Relaxed structures from a DFT study of these cases:
- tetrakis(dimethylamido)zirconium adsorbed on a full inhibitor layer of butanethiol (bound by BuSH → C4H9S* + ½ H2; 5.6 per nm²) on bare TiN(100)
- the reaction Zr(NMe2)4 → C8H23N4Zr* + H* (by C-H scission, on the surface's metal atoms; Zr(NMe2)4 = tetrakis(dimethylamido)zirconium) at a full inhibitor layer of butanethiol (bound by BuSH → C4H9S* + ½ H2; 5.6 per nm²) on bare TiN(100)
- the reaction [C4H9S]* + Zr(NMe2)4 → NMe2* + [C4H9S]Zr(NMe2)3 (Zr(NMe2)4 = tetrakis(dimethylamido)zirconium) at a full inhibitor layer of butanethiol (bound by BuSH → C4H9S* + ½ H2; 5.6 per nm²) on bare TiN(100)
- tetrakis(dimethylamido)zirconium adsorbed on a full inhibitor layer of butanethiol (bound by BuSH → C4H9S* + ½ H2; 5.6 per nm²), less one molecule per cell, on bare TiN(100)
- the reaction [C4H9S]* + Zr(NMe2)4 → NMe2* + [C4H9S]Zr(NMe2)3 (Zr(NMe2)4 = tetrakis(dimethylamido)zirconium) at a full inhibitor layer of butanethiol (bound by BuSH → C4H9S* + ½ H2; 5.6 per nm²), less one molecule per cell, on bare TiN(100)

They can include metastable forms and reference structures, such as a clean host or a free molecule. Learned potentials proposed many of the starting structures, and made any amorphous part.

A slab (C48H114N84S10Ti80Zr), relaxed in r2SCAN+rVV10 with the first 80 atoms held:
337
Lattice="13.3585 0 0 0 13.3585 0 0 0 35" pbc="T T F"
N 0 0 6
N 6.679 0 6
Ti 4.676 0.668 6
Ti 11.355 0.668 6
N 2.672 1.336 6
N 9.351 1.336 6
Ti 0.668 2.004 6
Ti 7.347 2.004 6
N 5.343 2.672 6
N 12.023 2.672 6
Ti 3.34 3.34 6
Ti 10.019 3.34 6
N 1.336 4.008 6
N 8.015 4.008 6
Ti 6.011 4.676 6
Ti 12.691 4.676 6
N 4.008 5.343 6
N 10.687 5.343 6
Ti 2.004 6.011 6
Ti 8.683 6.011 6
N 0 6.679 6
N 6.679 6.679 6
Ti 4.676 7.347 6
Ti 11.355 7.347 6
N 2.672 8.015 6
N 9.351 8.015 6
Ti 0.668 8.683 6
Ti 7.347 8.683 6
N 5.343 9.351 6
N 12.023 9.351 6
Ti 3.34 10.019 6
Ti 10.019 10.019 6
N 1.336 10.687 6
N 8.015 10.687 6
Ti 6.011 11.355 6
Ti 12.691 11.355 6
N 4.008 12.023 6
N 10.687 12.023 6
Ti 2.004 12.691 6
Ti 8.683 12.691 6
Ti 0 0 8.112
Ti 6.679 0 8.112
N 4.676 0.668 8.112
N 11.355 0.668 8.112
Ti 2.672 1.336 8.112
Ti 9.351 1.336 8.112
N 0.668 2.004 8.112
N 7.347 2.004 8.112
Ti 5.343 2.672 8.112
Ti 12.023 2.672 8.112
N 3.34 3.34 8.112
N 10.019 3.34 8.112
Ti 1.336 4.008 8.112
Ti 8.015 4.008 8.112
N 6.011 4.676 8.112
N 12.691 4.676 8.112
Ti 4.008 5.343 8.112
Ti 10.687 5.343 8.112
N 2.004 6.011 8.112
N 8.683 6.011 8.112
Ti 0 6.679 8.112
Ti 6.679 6.679 8.112
N 4.676 7.347 8.112
N 11.355 7.347 8.112
Ti 2.672 8.015 8.112
Ti 9.351 8.015 8.112
N 0.668 8.683 8.112
N 7.347 8.683 8.112
Ti 5.343 9.351 8.112
Ti 12.023 9.351 8.112
N 3.34 10.019 8.112
N 10.019 10.019 8.112
Ti 1.336 10.687 8.112
Ti 8.015 10.687 8.112
N 6.011 11.355 8.112
N 12.691 11.355 8.112
Ti 4.008 12.023 8.112
Ti 10.687 12.023 8.112
N 2.004 12.691 8.112
N 8.683 12.691 8.112
Ti 4.662 0.661 10.235
Ti 11.366 0.674 10.223
Ti 0.655 1.997 10.235
Ti 7.359 2.01 10.223
Ti 3.351 3.345 10.223
Ti 10.006 3.333 10.235
Ti 5.998 4.669 10.235
Ti 12.702 4.681 10.223
Ti 1.99 6.004 10.235
Ti 8.694 6.017 10.223
Ti 11.341 7.34 10.235
Ti 4.687 7.353 10.224
Ti 0.679 8.689 10.223
Ti 7.334 8.676 10.235
Ti 3.326 10.012 10.235
Ti 10.03 10.024 10.223
Ti 12.677 11.348 10.235
Ti 6.023 11.36 10.223
Ti 2.015 12.696 10.224
Ti 8.67 12.684 10.235
N 6.673 0.008 10.266
N 2.666 1.344 10.266
N 9.355 1.326 10.269
N 5.347 2.662 10.269
N 12.017 2.68 10.267
N 1.339 3.998 10.269
N 8.009 4.016 10.266
N 10.69 5.334 10.269
N 4.002 5.351 10.266
N 6.683 6.669 10.269
N 13.352 6.687 10.266
N 2.675 8.005 10.269
N 9.345 8.023 10.266
N 12.026 9.341 10.269
N 5.337 9.359 10.266
N 1.33 10.695 10.266
N 8.019 10.677 10.269
N 4.011 12.013 10.269
N 10.681 12.031 10.266
N 0.004 13.349 10.269
N 4.607 0.636 12.292
N 11.413 0.698 12.257
N 0.6 1.972 12.293
N 7.407 2.034 12.255
N 9.951 3.308 12.293
N 3.398 3.37 12.256
N 5.943 4.643 12.293
N 12.749 4.705 12.257
N 1.935 5.979 12.291
N 8.742 6.041 12.257
N 11.286 7.315 12.292
N 4.734 7.377 12.258
N 0.726 8.713 12.257
N 7.279 8.651 12.293
N 3.27 9.987 12.291
N 10.078 10.049 12.256
N 12.621 11.322 12.291
N 6.07 11.385 12.258
N 2.062 12.72 12.258
N 8.614 12.659 12.292
Ti 6.671 0.022 12.374
Ti 9.365 1.314 12.371
Ti 2.663 1.358 12.375
Ti 5.358 2.649 12.37
Ti 12.014 2.694 12.376
Ti 1.35 3.984 12.371
Ti 8.007 4.03 12.376
Ti 10.701 5.321 12.371
Ti 3.999 5.366 12.375
Ti 6.693 6.656 12.371
Ti 13.35 6.702 12.375
Ti 2.685 7.992 12.371
Ti 9.342 8.038 12.375
Ti 12.036 9.329 12.371
Ti 5.335 9.373 12.375
Ti 1.326 10.709 12.375
Ti 8.029 10.665 12.371
Ti 4.021 12 12.371
Ti 10.678 12.045 12.374
Ti 0.014 13.337 12.371
S 10.273 0.083 14.512
S 6.271 1.412 14.508
S 2.265 2.748 14.514
S 11.616 4.088 14.516
S 7.606 5.42 14.516
S 3.589 6.757 14.514
S 12.943 8.099 14.513
S 8.94 9.436 14.512
S 4.926 10.763 14.513
S 0.915 12.104 14.512
H 2.742 9.946 15.145
H 4.09 0.598 15.155
H 0.087 1.933 15.173
H 9.439 3.271 15.175
H 5.427 4.603 15.164
H 1.404 5.945 15.152
H 10.764 7.285 15.164
H 6.76 8.624 15.161
H 12.087 11.299 15.157
H 8.093 12.629 15.166
C 5.047 0.737 15.672
C 1.046 2.075 15.685
C 10.396 3.419 15.689
C 6.38 4.753 15.683
C 2.357 6.088 15.674
C 11.719 7.431 15.681
C 7.714 8.77 15.679
C 3.692 10.094 15.67
C 13.042 11.44 15.676
C 9.049 12.774 15.682
H 1.404 1.086 15.979
H 10.757 2.433 15.991
H 6.739 3.768 15.991
H 2.712 5.1 15.974
H 12.077 6.444 15.982
H 8.071 7.783 15.983
H 4.048 9.107 15.976
H 0.037 10.451 15.976
H 9.407 11.787 15.983
H 5.402 13.106 15.965
H 5.804 6.634 16.537
H 3.1 11.966 16.536
H 8.472 1.29 16.552
H 4.468 2.603 16.56
H 0.46 3.939 16.572
H 9.806 5.289 16.564
H 1.755 7.952 16.55
H 11.13 9.3 16.556
H 7.127 10.642 16.55
H 12.45 13.307 16.553
C 8.888 0.333 16.884
C 4.889 1.645 16.881
C 0.888 2.984 16.894
C 10.232 4.336 16.893
C 6.209 5.676 16.88
C 2.188 7.002 16.878
C 11.554 8.346 16.885
C 7.547 9.687 16.881
C 3.514 11.01 16.871
C 12.88 12.355 16.88
H 9.878 0.547 17.304
H 5.88 1.859 17.298
H 1.88 3.205 17.308
H 11.222 4.558 17.31
H 7.193 5.885 17.315
H 3.176 7.231 17.294
H 12.543 8.566 17.304
H 8.534 9.904 17.306
H 4.498 11.226 17.305
H 0.513 12.581 17.291
H 4.318 4.872 17.513
H 5.672 8.862 17.535
H 1.636 10.177 17.509
H 3.011 0.844 17.566
H 12.388 2.14 17.576
H 8.365 3.505 17.566
H 0.329 6.156 17.556
H 9.685 7.515 17.553
H 11.019 11.523 17.568
H 7.009 12.887 17.558
C 2.618 10.4 17.942
C 4.015 1.031 17.967
C 0.021 2.365 17.985
C 9.357 3.722 17.98
C 5.3 5.086 17.952
C 1.321 6.381 17.968
C 10.676 7.732 17.97
C 6.661 9.074 17.959
C 12.015 11.739 17.974
C 8.004 13.09 17.971
H 4.417 0.049 18.24
H 0.451 1.402 18.281
H 9.778 2.754 18.275
H 5.701 4.119 18.275
H 1.75 5.417 18.261
H 11.096 6.765 18.266
H 7.076 8.105 18.255
H 3.036 9.436 18.253
H 12.438 10.771 18.263
H 8.411 12.117 18.267
H 7.471 1.603 18.945
H 4.759 6.98 18.87
H 0.74 8.234 18.946
H 10.105 9.589 18.945
H 6.081 10.928 18.941
H 2.02 12.263 18.896
H 11.457 0.237 18.959
H 3.53 2.893 18.981
H 12.778 4.212 18.962
H 8.781 5.576 18.959
C 7.882 0.622 19.2
C 3.928 1.9 19.212
C 13.241 3.254 19.212
C 9.217 4.606 19.212
C 5.135 5.996 19.162
C 1.179 7.265 19.199
C 10.534 8.617 19.201
C 6.512 9.955 19.192
C 2.452 11.294 19.163
C 11.888 12.622 19.208
H 0.863 3.469 19.648
H 3.417 11.489 19.637
H 8.861 0.788 19.66
H 4.918 2.04 19.654
H 10.191 4.795 19.672
H 6.09 6.148 19.673
H 2.152 7.457 19.658
H 11.507 8.801 19.665
H 7.482 10.139 19.662
H 12.866 12.804 19.662
H 4.435 5.572 19.885
H 5.866 9.486 19.938
H 1.8 10.833 19.909
H 7.232 0.175 19.955
H 3.291 1.453 19.978
H 12.632 2.777 19.984
H 8.579 4.138 19.966
H 0.541 6.796 19.952
H 9.889 8.153 19.951
H 11.25 12.158 19.964
H 6.157 3.641 20.776
H 1.359 0.83 20.922
H 5.045 12.908 21.103
H 4.622 3.843 21.626
H 4.738 11.233 21.58
H 6.393 11.869 21.597
H 7.825 2.067 21.669
H 1.9 3.182 21.763
C 5.689 3.658 21.774
C 5.343 12.122 21.814
H 2.098 12.824 21.78
C 1.664 0.459 21.915
H 6.112 4.523 22.309
H 0.742 0.35 22.507
N 5.904 2.423 22.489
N 2.611 1.34 22.551
C 7.315 2.136 22.642
C 2.094 2.682 22.724
H 7.465 1.183 23.159
H 7.831 2.917 23.224
N 5.154 12.56 23.18
Zr 4.508 1.144 23.328
H 1.156 2.693 23.3
H 2.812 3.308 23.275
H 4.964 10.631 24.019
H 6.608 11.285 24.033
C 5.546 11.557 24.139
H 5.391 11.926 25.154
N 4.443 1.556 25.342
H 2.525 0.716 25.525
H 6.305 2.505 25.496
C 3.278 1.224 26.136
C 5.448 2.243 26.12
H 2.808 2.12 26.569
H 5.058 3.174 26.559
H 3.534 0.556 26.972
H 5.812 1.622 26.953

A slab (C48H114N84S10Ti80Zr), relaxed in r2SCAN+rVV10 with the first 80 atoms held:
337
Lattice="13.3585 0 0 0 13.3585 0 0 0 35" pbc="T T F"
N 0 0 6
N 6.679 0 6
Ti 4.676 0.668 6
Ti 11.355 0.668 6
N 2.672 1.336 6
N 9.351 1.336 6
Ti 0.668 2.004 6
Ti 7.347 2.004 6
N 5.343 2.672 6
N 12.023 2.672 6
Ti 3.34 3.34 6
Ti 10.019 3.34 6
N 1.336 4.008 6
N 8.015 4.008 6
Ti 6.011 4.676 6
Ti 12.691 4.676 6
N 4.008 5.343 6
N 10.687 5.343 6
Ti 2.004 6.011 6
Ti 8.683 6.011 6
N 0 6.679 6
N 6.679 6.679 6
Ti 4.676 7.347 6
Ti 11.355 7.347 6
N 2.672 8.015 6
N 9.351 8.015 6
Ti 0.668 8.683 6
Ti 7.347 8.683 6
N 5.343 9.351 6
N 12.023 9.351 6
Ti 3.34 10.019 6
Ti 10.019 10.019 6
N 1.336 10.687 6
N 8.015 10.687 6
Ti 6.011 11.355 6
Ti 12.691 11.355 6
N 4.008 12.023 6
N 10.687 12.023 6
Ti 2.004 12.691 6
Ti 8.683 12.691 6
Ti 0 0 8.112
Ti 6.679 0 8.112
N 4.676 0.668 8.112
N 11.355 0.668 8.112
Ti 2.672 1.336 8.112
Ti 9.351 1.336 8.112
N 0.668 2.004 8.112
N 7.347 2.004 8.112
Ti 5.343 2.672 8.112
Ti 12.023 2.672 8.112
N 3.34 3.34 8.112
N 10.019 3.34 8.112
Ti 1.336 4.008 8.112
Ti 8.015 4.008 8.112
N 6.011 4.676 8.112
N 12.691 4.676 8.112
Ti 4.008 5.343 8.112
Ti 10.687 5.343 8.112
N 2.004 6.011 8.112
N 8.683 6.011 8.112
Ti 0 6.679 8.112
Ti 6.679 6.679 8.112
N 4.676 7.347 8.112
N 11.355 7.347 8.112
Ti 2.672 8.015 8.112
Ti 9.351 8.015 8.112
N 0.668 8.683 8.112
N 7.347 8.683 8.112
Ti 5.343 9.351 8.112
Ti 12.023 9.351 8.112
N 3.34 10.019 8.112
N 10.019 10.019 8.112
Ti 1.336 10.687 8.112
Ti 8.015 10.687 8.112
N 6.011 11.355 8.112
N 12.691 11.355 8.112
Ti 4.008 12.023 8.112
Ti 10.687 12.023 8.112
N 2.004 12.691 8.112
N 8.683 12.691 8.112
Ti 4.662 0.661 10.236
Ti 11.366 0.674 10.225
Ti 0.655 1.997 10.236
Ti 7.358 2.01 10.224
Ti 3.35 3.345 10.225
Ti 10.006 3.333 10.236
Ti 5.998 4.669 10.236
Ti 12.701 4.681 10.225
Ti 1.991 6.005 10.236
Ti 8.694 6.017 10.225
Ti 11.342 7.341 10.236
Ti 4.686 7.353 10.225
Ti 0.679 8.688 10.225
Ti 7.334 8.676 10.236
Ti 3.326 10.012 10.236
Ti 10.03 10.024 10.225
Ti 12.678 11.348 10.235
Ti 6.022 11.36 10.225
Ti 2.015 12.696 10.225
Ti 8.67 12.684 10.235
N 6.673 0.008 10.266
N 2.666 1.343 10.266
N 9.354 1.327 10.268
N 5.347 2.663 10.268
N 12.017 2.68 10.266
N 1.339 3.998 10.269
N 8.009 4.015 10.266
N 10.69 5.334 10.269
N 4.001 5.351 10.266
N 6.682 6.67 10.269
N 13.352 6.687 10.266
N 2.675 8.006 10.268
N 9.345 8.023 10.266
N 12.026 9.342 10.268
N 5.337 9.359 10.266
N 1.33 10.694 10.266
N 8.018 10.678 10.268
N 4.011 12.013 10.268
N 10.681 12.031 10.266
N 0.003 13.349 10.268
N 4.608 0.636 12.293
N 11.413 0.698 12.259
N 0.601 1.973 12.294
N 7.406 2.035 12.257
N 9.952 3.309 12.294
N 3.398 3.37 12.26
N 5.944 4.644 12.294
N 12.749 4.705 12.26
N 1.936 5.98 12.293
N 8.741 6.042 12.26
N 11.287 7.316 12.293
N 4.734 7.377 12.26
N 0.726 8.713 12.26
N 7.28 8.652 12.293
N 3.272 9.987 12.293
N 10.077 10.049 12.258
N 12.623 11.323 12.292
N 6.07 11.385 12.26
N 2.062 12.72 12.261
N 8.616 12.659 12.292
Ti 6.671 0.022 12.375
Ti 9.365 1.314 12.371
Ti 2.663 1.358 12.376
Ti 5.358 2.649 12.37
Ti 12.014 2.695 12.376
Ti 1.35 3.985 12.371
Ti 8.007 4.03 12.376
Ti 10.701 5.321 12.372
Ti 3.999 5.366 12.376
Ti 6.693 6.656 12.371
Ti 13.349 6.702 12.376
Ti 2.685 7.993 12.371
Ti 9.342 8.038 12.375
Ti 12.036 9.329 12.371
Ti 5.335 9.373 12.375
Ti 1.326 10.71 12.375
Ti 8.029 10.665 12.37
Ti 4.022 12 12.371
Ti 10.678 12.046 12.375
Ti 0.014 13.337 12.371
S 10.27 0.083 14.515
S 6.27 1.413 14.512
S 2.259 2.747 14.518
S 11.608 4.088 14.52
S 7.603 5.421 14.519
S 3.587 6.757 14.518
S 12.941 8.097 14.517
S 8.938 9.435 14.516
S 4.924 10.762 14.517
S 0.912 12.104 14.517
H 4.09 0.6 15.163
H 0.078 1.94 15.176
H 9.429 3.278 15.18
H 5.424 4.607 15.174
H 1.403 5.949 15.164
H 10.761 7.287 15.175
H 6.756 8.629 15.172
H 2.741 9.947 15.157
H 12.084 11.302 15.165
H 8.09 12.633 15.175
C 5.048 0.738 15.678
C 1.037 2.077 15.689
C 10.386 3.421 15.694
C 6.38 4.753 15.691
C 2.358 6.089 15.682
C 11.718 7.43 15.689
C 7.714 8.771 15.687
C 3.693 10.094 15.679
C 13.04 11.44 15.683
C 9.049 12.774 15.688
H 1.391 1.087 15.983
H 10.745 2.434 15.993
H 6.738 3.767 15.996
H 2.712 5.101 15.982
H 12.076 6.441 15.988
H 8.068 7.782 15.988
H 4.049 9.108 15.986
H 0.033 10.451 15.982
H 9.405 11.786 15.987
H 5.403 13.106 15.972
H 5.813 6.636 16.548
H 3.108 11.97 16.541
H 8.477 1.289 16.564
H 4.481 2.608 16.566
H 0.465 3.946 16.574
H 9.803 5.291 16.572
H 1.763 7.955 16.56
H 11.14 9.301 16.566
H 7.137 10.644 16.561
H 12.455 13.309 16.561
C 8.894 0.332 16.892
C 4.891 1.646 16.887
C 0.882 2.988 16.898
C 10.226 4.336 16.899
C 6.213 5.676 16.889
C 2.194 7.004 16.887
C 11.558 8.344 16.894
C 7.554 9.687 16.891
C 3.517 11.013 16.879
C 12.881 12.356 16.888
H 9.886 0.544 17.31
H 5.881 1.849 17.314
H 1.874 3.198 17.318
H 11.217 4.555 17.316
H 7.199 5.879 17.325
H 3.183 7.229 17.303
H 12.547 8.557 17.316
H 8.543 9.899 17.314
H 4.502 11.224 17.315
H 0.513 12.576 17.301
H 2.999 0.861 17.549
H 4.318 4.881 17.519
H 5.676 8.87 17.546
H 1.633 10.191 17.512
H 12.368 2.161 17.564
H 8.357 3.51 17.573
H 0.332 6.165 17.565
H 9.681 7.527 17.556
H 11.013 11.534 17.57
H 7.016 12.885 17.57
C 2.615 10.409 17.949
C 4 1.035 17.962
C 0.001 2.376 17.981
C 9.351 3.722 17.986
C 5.301 5.087 17.959
C 1.325 6.383 17.976
C 10.674 7.733 17.976
C 6.667 9.076 17.969
C 12.01 11.741 17.978
C 8.014 13.084 17.98
H 4.39 0.047 18.234
H 0.419 1.408 18.28
H 9.77 2.753 18.278
H 5.697 4.117 18.281
H 1.751 5.416 18.265
H 11.085 6.761 18.269
H 7.078 8.103 18.262
H 3.026 9.444 18.263
H 12.426 10.769 18.264
H 8.421 12.11 18.271
H 4.773 6.983 18.881
H 2.023 12.276 18.897
H 11.468 0.24 18.971
H 7.474 1.589 18.968
H 3.53 2.898 18.981
H 12.777 4.232 18.952
H 8.78 5.575 18.971
H 0.752 8.235 18.961
H 10.118 9.593 18.956
H 6.093 10.928 18.959
C 7.897 0.611 19.214
C 3.909 1.898 19.211
C 13.221 3.266 19.208
C 9.216 4.604 19.221
C 5.141 5.996 19.171
C 1.189 7.264 19.211
C 10.537 8.615 19.21
C 6.526 9.954 19.205
C 2.449 11.306 19.167
C 11.888 12.62 19.217
H 3.413 11.497 19.645
H 8.879 0.783 19.664
H 4.893 2.018 19.672
H 0.841 3.464 19.655
H 10.192 4.789 19.678
H 6.096 6.139 19.685
H 2.164 7.451 19.668
H 11.51 8.788 19.677
H 7.498 10.136 19.671
H 12.867 12.789 19.675
H 4.436 5.576 19.892
H 1.792 10.849 19.912
H 7.259 0.153 19.974
H 3.25 1.455 19.962
H 12.595 2.799 19.972
H 8.578 4.135 19.975
H 0.551 6.794 19.964
H 9.885 8.155 19.956
H 5.882 9.483 19.952
H 11.243 12.158 19.968
H 6.192 3.592 20.76
H 1.275 0.955 20.891
H 5.141 12.918 21.079
H 4.746 11.247 21.505
H 4.651 3.85 21.584
H 7.799 1.98 21.712
H 1.936 3.287 21.723
H 6.402 11.845 21.714
C 5.709 3.63 21.751
C 5.339 12.121 21.811
H 1.933 12.921 21.774
C 1.549 0.578 21.891
H 6.151 4.485 22.288
H 0.616 0.525 22.476
N 2.535 1.412 22.531
N 5.866 2.394 22.476
C 7.263 2.063 22.67
C 2.097 2.782 22.689
H 7.366 1.101 23.186
H 2.849 3.371 23.238
N 5.005 12.555 23.15
Zr 4.42 1.16 23.311
H 7.787 2.823 23.272
H 1.16 2.854 23.264
H 4.637 10.628 23.933
H 6.296 11.206 24.146
C 5.242 11.526 24.133
H 4.986 11.892 25.129
N 4.324 1.533 25.333
H 2.291 1.056 25.509
H 6.334 2.117 25.489
C 3.121 1.41 26.126
C 5.44 2.021 26.113
H 2.824 2.372 26.574
H 5.234 3.01 26.551
H 5.682 1.341 26.944
H 3.253 0.696 26.954
